Relaxed structures from a DFT study of a regular Hf-O bond near the interface of amorphous HfO2 on amorphous InGaZn4O7

They can include metastable forms and reference structures, such as a clean host or a free molecule. Learned potentials proposed many of the starting structures, and made any amorphous part.

A reaction's end (Ga11H2Hf40In11O157Zn44), relaxed in r2SCAN:
265
Lattice="11 0 0 0 11 0 0 0 26.5684" pbc="T T T"
O 4.377 8.597 0.138
O 10.946 7.11 0.561
O 2.937 6.462 0.658
In 1.491 2.506 0.835
O 6.762 8.961 0.922
O 9.711 9.492 0.881
Zn 7.335 7.103 1.122
Zn 0.154 10.78 1.052
O 6.169 5.545 1.326
Zn 5.902 1.781 1.428
O 1.292 4.464 1.468
Zn 2.848 8.357 1.45
O 1.847 9.951 1.516
O 5.164 10.968 1.536
In 7.984 10.503 1.591
O 10.868 1.573 2.015
Zn 4.421 6.02 1.97
Zn 3.319 0.046 2.159
Zn 10.17 7.931 2.182
O 7.806 1.436 2.32
O 2.634 1.856 2.469
Zn 5.531 9.136 2.519
O 5.418 3.228 2.588
O 8.911 4.126 2.665
Zn 6.936 4.361 2.693
Ga 9.308 2.36 2.764
O 8.428 7.257 2.783
O 4.227 7.8 2.876
Zn 1.474 5.173 3.21
O 3.455 5.415 3.606
O 0.125 6.515 3.647
O 7.046 9.953 3.581
Zn 0.99 1.843 3.708
In 3.744 3.213 3.732
O 10.257 9.181 3.911
O 3.996 10.587 4.016
In 9.057 5.711 4.113
Zn 5.798 0.249 4.371
O 1.726 3.525 4.438
Zn 8.215 8.692 4.448
O 9.968 1.887 4.507
O 7.108 4.884 4.615
Ga 3.611 7.044 4.607
O 2.191 8.367 4.57
Zn 10.144 10.949 4.717
Ga 0.407 7.965 4.763
O 5.038 2.065 5.028
O 1.271 0.305 5.091
Ga 2.74 10.041 5.17
Zn 6.381 3.364 5.461
O 8.285 7.206 5.666
O 5.055 7.387 5.703
Zn 1.058 4.696 5.909
O 10.062 4.972 5.856
Zn 9.572 3.078 6.097
Zn 6.541 6.152 6.08
O 8.905 10.408 6.108
O 2.391 6.116 6.228
O 6.022 10.85 6.376
Ga 1.184 1.363 6.639
O 0.1 7.954 6.573
O 7.781 2.432 6.724
Zn 5.378 8.992 6.727
Zn 4.685 1.301 6.757
Ga 7.698 0.516 6.939
O 0.464 3.008 6.923
O 5.372 4.519 6.851
O 3.297 9.499 6.885
In 9.478 6.589 7.319
O 2.861 1.141 7.385
Zn 3.727 5.314 7.419
Zn 10.205 9.585 7.371
Zn 2.007 7.699 7.526
O 0.108 0.319 7.717
O 7.645 5.545 7.96
O 6.365 8.366 8.336
In 6.598 3.675 8.403
O 5.252 2.035 8.479
Ga 2.667 10.481 8.466
Zn 0.662 3.903 8.717
O 10.706 5.591 8.72
O 7.715 0.292 8.754
O 2.631 4.17 8.798
O 3.516 6.942 8.798
O 9.405 8.413 8.754
O 1.467 9.106 8.841
Zn 3.334 2.387 9.163
Zn 4.652 8.397 9.43
Ga 0.248 0.957 9.453
Zn 5.763 0.58 9.622
In 6.747 6.495 9.585
O 4.211 10.284 9.582
O 2.056 0.806 9.821
O 10.706 2.631 9.833
In 7.71 9.375 9.811
O 5.365 4.923 9.985
In 10.943 8.971 10.307
Zn 8.269 1.369 10.448
O 7.376 3.139 10.392
In 3.315 5.542 10.363
Ga 10.278 5.931 10.449
O 10.121 10.915 10.412
O 6.053 8.033 10.847
O 8.428 6.15 10.864
O 4.074 2.153 11
O 6.896 0.009 11.106
O 0.521 7.138 11.077
Zn 5.585 3.387 11.355
In 3.359 0.034 11.511
O 8.947 8.904 11.507
Zn 8.401 4.293 11.633
O 10.391 4.573 11.712
Zn 10.738 2.647 11.806
O 2.241 4.674 11.914
O 1.621 9.819 11.898
O 3.748 6.909 12.096
Zn 2.091 7.977 12.113
O 9.058 1.608 12.315
Zn 2.691 2.754 12.285
Zn 9.427 10.648 12.283
Zn 8.316 7.411 12.536
Ga 5.197 7.999 12.579
O 4.732 9.792 12.604
O 1.004 1.856 13.006
Zn 0.584 5.508 12.99
Zn 6.401 10.835 12.987
O 5.155 4.073 13.12
O 3.62 0.995 13.417
O 6.572 7.056 13.408
Zn 3.519 5.279 13.48
O 8.188 4.106 13.557
Zn 1.096 10.883 13.627
O 1.426 7.164 13.732
O 6.474 1.646 13.805
Ga 8.21 2.265 13.888
O 9.569 6.682 13.851
O 10.27 9.992 13.898
Zn 6.478 5.098 13.97
O 2.931 3.492 14.168
Zn 10.767 8.126 14.336
O 7.223 9.602 14.299
O 10.994 4.332 14.58
Zn 4.113 10.303 14.599
Hf 4.65 2.279 14.698
O 4.556 8.24 14.707
O 2.186 9.81 14.925
Hf 1.268 2.859 14.963
O 9.295 1.502 15.179
Hf 9.278 5.244 15.277
O 3.13 5.819 15.439
Hf 2.614 7.748 15.363
Hf 8.803 10.3 15.414
Hf 6.555 7.856 15.523
O 7.264 5.898 15.594
O 0.998 0.927 15.681
H 3.039 1.832 15.726
H 2.029 1.093 15.785
O 4.948 0.574 15.941
O 5.067 3.794 16.029
O 0.681 7.902 16.145
O 8.513 8.32 16.125
O 8.193 3.747 16.195
O 7.634 0.386 16.645
O 10.319 9.953 16.677
O 1.752 3.505 16.835
O 5.359 6.528 17.013
Hf 1.34 10.164 16.957
Hf 3.397 4.728 17.132
O 9.795 5.974 17.057
O 5.933 9.049 17.06
Hf 8.757 2.075 17.206
O 2.942 8.745 17.161
Hf 6.601 4.701 17.351
Hf 10.157 7.932 17.497
Hf 5.865 0.034 17.658
O 1.938 0.696 18.071
O 10.222 3.482 18.079
Hf 4.496 7.906 18.193
O 10.142 0.997 18.318
O 7.245 2.825 18.307
O 2.986 6.258 18.409
Hf 0.894 2.315 18.517
O 4.89 4.274 18.5
O 7.683 5.806 18.71
O 0.512 9.21 18.657
O 8.824 8.636 18.947
O 4.686 9.881 18.962
O 7.427 0.228 19.092
O 5.089 1.498 19.213
Hf 9.555 5.098 19.177
O 0.165 6.639 19.203
O 2.285 3.794 19.264
Hf 9.292 10.612 19.591
O 5.621 7.406 19.851
Hf 4.179 3.247 20.085
Hf 1.78 5.651 20.118
Hf 7.175 1.989 20.312
Hf 7.655 7.686 20.303
O 8.61 3.625 20.393
O 0.585 2.005 20.509
Hf 1.113 8.859 20.491
O 2.391 10.381 20.614
Hf 4.364 10.99 20.561
O 2.675 7.548 20.73
O 10.891 4.647 20.788
O 8.94 1.123 20.871
O 8.927 6.377 20.959
O 10.831 10.363 21.05
O 5.882 3.418 21.123
O 3.336 1.699 21.182
O 3.538 4.975 21.237
O 8.315 9.507 21.303
O 6.135 0.538 21.477
Hf 9.964 2.746 21.589
Hf 4.676 7.346 21.694
Hf 1.575 0.808 21.866
O 4.709 9.426 21.871
O 10.935 7.937 22.054
O 6.696 7.961 22.176
O 1.368 5.869 22.348
Hf 10.168 5.882 22.496
O 7.846 2.535 22.707
O 5.733 5.867 22.669
Hf 6.582 10.017 22.715
O 1.668 3.127 22.899
Hf 9.888 9.86 22.87
O 10.814 1.129 22.982
Hf 6.508 4.048 22.995
O 1.544 9.681 22.982
O 10.268 3.921 23.245
Hf 2.877 4.574 23.153
O 3.574 7.314 23.391
O 8.253 5.467 23.474
Hf 1.535 7.658 23.456
O 4.588 3.449 23.635
O 8.27 10.869 23.573
O 2.422 0.92 23.771
O 8.838 8.244 23.786
Hf 7.092 7.068 24.113
O 5.704 0.589 24.264
Hf 0.466 2.46 24.519
O 10.947 6.709 24.494
O 6.056 8.89 24.514
Hf 7.734 1.488 24.665
O 2.435 5.661 24.84
O 10.746 9.692 24.773
Hf 4.055 1.847 24.869
Zn 9.091 4.141 24.935
O 7.142 3.554 25.002
Hf 1.819 10.406 24.99
O 9.51 2.08 25.163
O 5.587 6.104 25.274
O 2.118 8.395 25.281
O 2.354 2.92 25.529
Hf 3.895 7.141 25.478
Hf 9.84 8.092 25.655
O 3.634 0.007 25.805
O 10.943 4.108 25.76
O 8.178 6.997 25.925
O 0.817 0.874 26.047
Hf 5.541 10.168 26.081
O 7.26 0.387 26.338
Zn 5.876 4.387 26.292
O 5.05 2.603 26.411
Hf 1.075 5.637 26.403

A reaction's end (Ga11H2Hf40In11O157Zn44), relaxed in HSE06:
265
Lattice="11 0 0 0 11 0 0 0 26.5684" pbc="T T T"
O 4.408 8.626 0.111
O 10.957 7.124 0.547
O 2.962 6.493 0.644
In 1.471 2.532 0.848
O 6.792 8.979 0.892
O 9.726 9.507 0.873
Zn 0.166 10.801 1.05
Zn 7.349 7.109 1.096
O 6.175 5.554 1.311
Zn 5.908 1.802 1.416
Zn 2.867 8.389 1.392
O 1.313 4.494 1.469
O 1.874 9.984 1.476
O 5.168 10.988 1.502
In 7.996 10.521 1.554
Zn 4.421 6.026 1.948
O 10.871 1.596 2.018
Zn 3.329 0.085 2.157
Zn 10.177 7.926 2.179
O 7.823 1.439 2.279
O 2.627 1.883 2.473
Zn 5.555 9.176 2.465
O 5.396 3.24 2.583
O 8.894 4.124 2.689
Zn 6.915 4.376 2.7
Ga 9.306 2.365 2.761
O 8.437 7.244 2.778
O 4.257 7.833 2.832
Zn 1.486 5.188 3.219
O 3.466 5.455 3.62
O 7.062 9.963 3.559
Zn 0.992 1.861 3.719
In 3.74 3.226 3.733
O 0.117 6.504 3.666
O 10.278 9.168 3.917
O 3.989 10.58 4.005
In 9.042 5.704 4.124
Zn 5.787 0.224 4.387
O 1.737 3.544 4.438
Zn 8.216 8.663 4.404
O 9.965 1.878 4.495
Ga 3.684 7.115 4.526
O 7.085 4.884 4.622
O 2.207 8.345 4.604
Zn 10.145 10.94 4.717
Ga 0.414 7.944 4.778
O 5.015 2.08 5.032
O 1.284 0.311 5.093
Ga 2.744 10.039 5.172
Zn 6.36 3.372 5.493
O 8.273 7.194 5.664
O 5.057 7.407 5.695
Zn 1.025 4.67 5.929
O 10.025 4.953 5.86
Zn 9.558 3.055 6.092
Zn 6.521 6.149 6.085
O 8.909 10.435 6.113
O 2.311 6.051 6.365
O 6.02 10.858 6.375
O 0.063 7.931 6.571
Ga 1.191 1.342 6.654
O 7.765 2.429 6.735
Zn 4.67 1.305 6.763
Zn 5.358 8.996 6.77
Ga 7.687 0.52 6.94
O 0.445 2.973 6.926
O 5.357 4.521 6.891
O 3.326 9.546 6.879
In 9.454 6.563 7.319
O 2.855 1.148 7.416
Zn 10.174 9.561 7.357
Zn 3.695 5.282 7.492
Zn 1.944 7.592 7.597
O 0.151 0.259 7.718
O 7.624 5.537 7.993
In 6.578 3.668 8.424
O 6.34 8.349 8.376
O 5.253 2.023 8.492
Ga 2.665 10.447 8.466
O 7.713 0.262 8.745
Zn 0.639 3.884 8.721
O 10.67 5.57 8.733
O 9.395 8.382 8.743
O 1.486 9.054 8.844
O 2.605 4.13 8.912
O 3.508 6.885 8.878
Zn 3.326 2.343 9.203
Ga 0.255 0.904 9.447
Zn 4.631 8.354 9.49
Zn 5.737 0.535 9.61
In 6.733 6.457 9.623
O 4.193 10.248 9.599
O 2.051 0.753 9.836
O 10.688 2.572 9.8
In 7.709 9.34 9.793
O 5.355 4.887 10.027
In 10.944 8.92 10.279
Zn 8.254 1.353 10.408
O 7.372 3.124 10.396
In 3.312 5.497 10.449
O 10.132 10.842 10.378
Ga 10.262 5.918 10.464
O 8.419 6.11 10.888
O 6.046 7.967 10.881
O 4.09 2.071 11.029
O 0.512 7.114 11.076
O 6.902 10.966 11.073
Zn 5.58 3.337 11.357
O 8.918 8.846 11.478
In 3.322 10.973 11.529
Zn 8.419 4.264 11.645
O 10.413 4.547 11.703
Zn 10.766 2.624 11.758
O 1.591 9.792 11.929
O 2.301 4.595 12.059
O 3.701 6.88 12.099
Zn 2.048 7.945 12.183
Zn 9.419 10.6 12.222
O 9.079 1.582 12.25
Zn 2.762 2.673 12.37
Zn 8.282 7.381 12.558
Ga 5.154 7.926 12.597
O 4.686 9.713 12.578
O 1.036 1.849 12.943
Zn 6.346 10.751 12.912
Zn 0.578 5.423 13.053
O 5.158 4.011 13.15
O 6.528 6.995 13.443
O 3.705 0.926 13.452
O 8.182 4.06 13.574
Zn 3.507 5.142 13.587
O 6.496 1.595 13.716
Zn 1.036 10.841 13.667
Ga 8.229 2.223 13.806
O 1.38 7.098 13.786
O 9.52 6.635 13.896
O 10.182 9.927 13.859
Zn 6.492 5.051 14.005
Zn 10.732 8.087 14.323
O 7.131 9.55 14.253
O 3.004 3.224 14.366
O 10.972 4.264 14.609
Zn 4.053 10.246 14.593
Hf 4.807 2.228 14.666
O 4.498 8.182 14.72
O 2.179 9.683 14.872
Hf 1.204 2.693 14.953
O 9.171 1.378 15.107
Hf 9.288 5.218 15.349
Hf 8.699 10.299 15.328
O 3.122 5.751 15.426
Hf 2.559 7.701 15.435
O 1.002 0.824 15.494
Hf 6.481 7.81 15.536
O 7.279 5.854 15.635
O 4.721 0.683 16.016
O 5.15 3.751 16.037
H 10.496 2.238 16.135
O 8.428 8.33 16.117
O 0.616 7.978 16.161
O 8.253 3.704 16.292
O 7.432 0.429 16.502
H 10.599 2.897 16.522
O 10.197 10.023 16.612
O 1.906 3.293 16.796
Hf 1.27 10.265 16.823
O 5.376 6.554 17.018
O 5.829 9.089 16.996
Hf 3.43 4.634 17.103
O 9.818 6.034 17.108
O 2.877 8.762 17.199
Hf 8.591 1.944 17.282
Hf 6.632 4.721 17.408
Hf 10.04 8.049 17.442
Hf 5.781 0.059 17.652
O 1.891 0.68 18.03
Hf 4.452 7.913 18.194
O 10.124 1.079 18.295
O 10.35 3.609 18.271
O 2.973 6.216 18.302
O 7.252 2.928 18.406
Hf 0.93 2.327 18.53
O 4.903 4.27 18.502
O 0.273 9.401 18.644
O 7.695 5.863 18.765
O 7.548 0.413 18.926
O 8.714 8.699 18.907
O 4.73 9.861 18.978
O 5.054 1.478 19.185
O 2.337 3.794 19.225
Hf 9.58 5.153 19.249
O 0.293 6.849 19.353
Hf 9.377 10.618 19.57
O 5.626 7.423 19.834
Hf 4.191 3.223 20.086
Hf 1.86 5.676 20.083
Hf 7.654 7.689 20.284
Hf 7.232 2.019 20.369
Hf 1.061 8.765 20.352
O 0.665 1.992 20.522
O 8.641 3.691 20.473
O 2.763 7.573 20.589
O 2.391 10.307 20.556
Hf 4.35 10.969 20.555
O 9.013 1.148 20.845
O 10.96 4.698 20.797
O 8.996 6.449 20.967
O 5.883 3.419 21.122
O 10.884 10.342 21.052
O 3.343 1.658 21.199
O 3.569 4.996 21.189
O 8.352 9.538 21.272
O 6.176 0.502 21.388
Hf 10.06 2.759 21.562
Hf 4.692 7.395 21.669
Hf 1.592 0.701 21.852
O 4.709 9.454 21.898
O 6.712 7.999 22.149
O 10.974 8.006 22.068
O 1.421 5.969 22.324
Hf 10.231 5.9 22.486
O 5.745 5.901 22.64
O 7.797 2.502 22.672
Hf 6.595 10.047 22.708
Hf 9.882 9.864 22.84
O 10.852 1.167 22.94
O 1.735 3.281 22.974
Hf 6.546 4.082 22.976
O 1.664 9.745 23.018
Hf 2.959 4.7 23.14
O 10.295 3.94 23.215
O 8.273 5.489 23.44
O 3.566 7.294 23.359
Hf 1.539 7.733 23.468
O 4.626 3.505 23.641
O 8.284 10.878 23.561
O 2.355 1.016 23.796
O 8.848 8.265 23.775
Hf 7.118 7.086 24.085
O 5.73 0.597 24.218
Hf 0.546 2.475 24.49
O 10.969 6.727 24.482
O 6.065 8.897 24.49
Hf 7.758 1.513 24.636
O 10.795 9.665 24.723
Hf 4.061 1.902 24.85
Zn 9.144 4.137 24.906
O 2.47 5.688 24.865
O 7.19 3.583 24.966
Hf 1.851 10.446 25.009
O 9.545 2.1 25.098
O 5.607 6.127 25.247
O 2.156 8.424 25.288
Hf 3.919 7.17 25.457
O 2.403 2.914 25.602
Hf 9.858 8.104 25.64
O 3.676 0.038 25.748
O 10.995 4.109 25.75
O 8.199 7.009 25.901
Hf 5.57 10.195 26.043
O 0.82 0.892 26.05
O 7.285 0.395 26.302
Zn 5.914 4.41 26.253
O 5.119 2.611 26.367
Hf 1.099 5.651 26.399

A reaction's end (Ga11H2Hf40In11O157Zn44), relaxed in HSE06:
265
Lattice="11 0 0 0 11 0 0 0 26.5684" pbc="T T T"
O 4.372 8.624 0.138
O 10.947 7.122 0.544
O 2.935 6.495 0.65
In 1.474 2.516 0.828
O 6.766 8.973 0.906
O 9.713 9.506 0.866
Zn 0.17 10.787 1.041
Zn 7.334 7.107 1.101
O 6.161 5.551 1.321
Zn 5.91 1.784 1.395
Zn 2.844 8.38 1.433
O 1.303 4.475 1.455
O 5.144 10.979 1.519
O 1.838 9.96 1.575
In 7.983 10.509 1.557
O 10.876 1.589 2.007
Zn 4.413 6.043 1.953
Zn 3.312 0.071 2.178
Zn 10.175 7.931 2.171
O 7.829 1.423 2.298
O 2.63 1.882 2.458
Zn 5.532 9.162 2.487
O 5.423 3.211 2.586
O 8.903 4.117 2.674
Zn 6.923 4.368 2.691
Ga 9.313 2.357 2.751
O 8.439 7.237 2.773
O 4.236 7.819 2.868
Zn 1.489 5.172 3.2
O 3.469 5.428 3.609
O 7.053 9.95 3.565
Zn 0.998 1.853 3.707
In 3.752 3.215 3.716
O 0.127 6.498 3.656
O 10.268 9.162 3.912
O 3.993 10.587 4.026
In 9.059 5.694 4.108
Zn 5.795 0.23 4.384
O 1.747 3.532 4.429
Zn 8.215 8.648 4.389
O 9.976 1.878 4.488
O 7.107 4.877 4.615
Ga 3.652 7.067 4.574
O 2.202 8.342 4.605
Zn 10.15 10.939 4.702
Ga 0.412 7.944 4.766
O 5.027 2.08 5.032
O 1.283 0.302 5.091
Ga 2.742 10.029 5.173
Zn 6.375 3.368 5.48
O 8.291 7.187 5.656
O 5.063 7.389 5.7
O 10.056 4.951 5.847
Zn 1.058 4.674 5.91
Zn 9.58 3.055 6.083
Zn 6.539 6.144 6.072
O 8.922 10.44 6.108
O 2.374 6.072 6.298
O 6.028 10.856 6.382
Ga 1.201 1.336 6.649
O 0.086 7.93 6.567
O 7.783 2.427 6.734
Zn 4.684 1.313 6.761
Zn 5.373 8.987 6.754
Ga 7.7 0.518 6.936
O 0.472 2.976 6.92
O 5.38 4.515 6.887
O 3.316 9.504 6.883
In 9.477 6.557 7.302
Zn 10.188 9.563 7.339
O 2.87 1.126 7.4
Zn 3.725 5.295 7.479
Zn 2.005 7.642 7.549
O 0.161 0.262 7.725
O 7.652 5.529 7.982
In 6.607 3.662 8.412
O 6.358 8.344 8.362
O 5.263 2.027 8.496
Ga 2.687 10.45 8.467
O 7.729 0.26 8.744
Zn 0.662 3.877 8.713
O 10.69 5.561 8.715
O 9.4 8.386 8.728
O 2.629 4.14 8.896
O 3.531 6.886 8.855
O 1.507 9.06 8.851
Zn 3.344 2.351 9.208
Ga 0.287 0.904 9.454
Zn 4.656 8.348 9.481
Zn 5.784 0.532 9.585
In 6.76 6.457 9.603
O 4.231 10.25 9.584
O 2.088 0.766 9.829
O 10.725 2.573 9.814
In 7.714 9.337 9.795
O 5.385 4.89 10.022
In 10.932 8.914 10.24
Zn 8.292 1.35 10.416
O 7.396 3.118 10.388
In 3.346 5.495 10.436
Ga 10.286 5.913 10.443
O 10.165 10.85 10.395
O 8.445 6.105 10.868
O 6.097 7.979 10.867
O 4.091 2.099 11.045
O 0.53 7.122 11.047
O 6.931 10.98 11.081
Zn 5.602 3.339 11.347
In 3.403 -0.001 11.513
O 8.941 8.852 11.469
Zn 8.451 4.258 11.628
O 10.451 4.556 11.693
Zn 10.81 2.63 11.773
O 1.662 9.822 11.9
O 3.741 6.922 12.035
O 2.348 4.606 12.068
Zn 2.088 7.962 12.099
Zn 9.44 10.596 12.241
O 9.116 1.585 12.258
Zn 2.766 2.661 12.433
Zn 8.301 7.375 12.529
Ga 5.193 7.942 12.585
O 4.747 9.736 12.57
Zn 6.401 10.77 12.932
O 1.038 1.886 13.018
Zn 0.634 5.465 13.002
O 5.19 3.998 13.152
O 6.556 6.996 13.433
O 3.753 0.943 13.456
O 8.225 4.065 13.553
Zn 3.544 5.098 13.595
Zn 1.106 10.812 13.558
O 1.415 7.157 13.718
O 6.566 1.594 13.771
Ga 8.292 2.229 13.819
O 9.546 6.665 13.864
O 10.189 9.94 13.883
Zn 6.529 5.046 14.008
Zn 10.755 8.107 14.316
O 7.149 9.561 14.302
O 3.002 3.208 14.427
O 0.03 4.343 14.598
Zn 4.122 10.271 14.603
Hf 4.846 2.248 14.682
O 4.548 8.215 14.695
O 2.218 9.755 14.885
O 9.292 1.373 15.107
Hf 1.158 2.801 15.072
H 10.812 0.853 15.32
Hf 9.321 5.274 15.33
O 0.799 0.765 15.375
O 3.164 5.791 15.381
Hf 2.597 7.728 15.353
Hf 8.712 10.24 15.416
Hf 6.514 7.808 15.541
O 7.302 5.87 15.636
O 4.821 0.701 16.011
O 5.214 3.794 16.012
O 0.669 7.891 16.122
O 8.297 3.739 16.198
O 8.476 8.298 16.15
O 7.62 0.44 16.64
H 10.858 2.495 16.572
O 10.295 9.959 16.62
O 1.998 3.424 16.826
Hf 1.345 10.199 16.864
O 5.343 6.536 16.992
O 5.906 9.087 17.023
Hf 3.516 4.762 17.107
O 9.834 5.996 17.117
O 2.937 8.756 17.132
Hf 8.876 2.084 17.194
Hf 6.681 4.666 17.393
Hf 10.162 7.984 17.495
Hf 5.869 0.078 17.686
O 1.897 0.767 17.87
Hf 4.487 7.938 18.176
O 10.137 0.986 18.348
O 7.346 2.853 18.336
Hf 0.881 2.393 18.422
O 10.18 3.552 18.381
O 3.006 6.268 18.362
O 4.942 4.26 18.495
O 0.518 9.274 18.583
O 7.668 5.859 18.744
O 4.688 9.908 18.938
O 8.834 8.666 18.956
O 7.4 0.241 19.111
O 5.079 1.52 19.198
O 2.282 3.829 19.269
Hf 9.53 5.19 19.286
O 0.211 6.776 19.292
Hf 9.271 10.646 19.606
O 5.62 7.462 19.84
Hf 4.156 3.255 20.081
Hf 1.805 5.682 20.12
Hf 7.177 2.034 20.344
Hf 7.645 7.738 20.312
Hf 1.079 8.828 20.41
O 0.624 2.015 20.468
O 8.556 3.736 20.549
O 2.371 10.374 20.535
Hf 4.35 10.996 20.547
O 2.695 7.583 20.68
O 10.909 4.716 20.825
O 8.954 1.191 20.85
O 8.932 6.458 21
O 10.828 10.352 21.03
O 5.847 3.43 21.127
O 3.33 1.69 21.168
O 3.555 5.023 21.206
O 8.306 9.547 21.306
O 6.116 0.55 21.456
Hf 10.033 2.786 21.536
Hf 4.675 7.38 21.679
Hf 1.561 0.778 21.81
O 4.683 9.456 21.873
O 10.938 7.98 22.062
O 6.679 8.01 22.174
O 1.39 5.935 22.343
Hf 10.179 5.905 22.522
O 7.746 2.481 22.722
O 5.74 5.902 22.654
Hf 6.544 10.067 22.734
Hf 9.864 9.852 22.845
O 10.827 1.179 22.926
O 1.703 3.244 22.931
Hf 6.528 4.072 22.983
O 1.597 9.726 22.956
Hf 2.925 4.67 23.147
O 10.267 3.929 23.225
O 3.559 7.296 23.368
Hf 1.529 7.715 23.444
O 8.252 5.48 23.476
O 4.602 3.496 23.641
O 8.262 10.856 23.588
O 2.37 0.994 23.75
O 8.842 8.24 23.772
Hf 7.087 7.087 24.095
O 5.701 0.581 24.245
Hf 0.5 2.482 24.478
O 10.961 6.725 24.486
O 6.028 8.893 24.512
Hf 7.738 1.51 24.646
O 10.771 9.673 24.723
Hf 4.041 1.887 24.848
Zn 9.108 4.133 24.928
O 2.457 5.682 24.864
Hf 1.823 10.447 24.949
O 7.16 3.579 24.995
O 9.524 2.09 25.118
O 5.582 6.132 25.264
O 2.143 8.438 25.256
Hf 3.894 7.177 25.466
O 2.366 2.916 25.559
Hf 9.844 8.102 25.64
O 10.964 4.113 25.746
O 3.632 0.03 25.755
O 8.181 7.019 25.909
O 0.816 0.877 26.033
Hf 5.532 10.191 26.068
O 7.238 0.411 26.333
Zn 5.879 4.407 26.265
O 5.065 2.612 26.378
Hf 1.082 5.644 26.395
